Relaxed crystal structures

CaGaP (P4/nmm), relaxed in r2SCAN:
{"group": "P4/nmm", "origin": 2, "cell": {"a": 4.066, "c": 8.483}, "sites": [["Ca", "2c", 0.25, 0.25, 0.1683], ["Ga", "2c", 0.25, 0.25, 0.5593], ["P", "2c", 0.25, 0.25, 0.8243]]}

CaGaP (Pnma), relaxed in r2SCANh:
{"group": "Pnma", "cell": {"a": 7.017, "b": 4.399, "c": 8.435}, "sites": [["Ca", "4c", 0.1262, 0.25, 0.165], ["Ga", "4c", 0.4898, 0.25, 0.9258], ["P", "4c", 0.1583, 0.25, 0.8234]]}
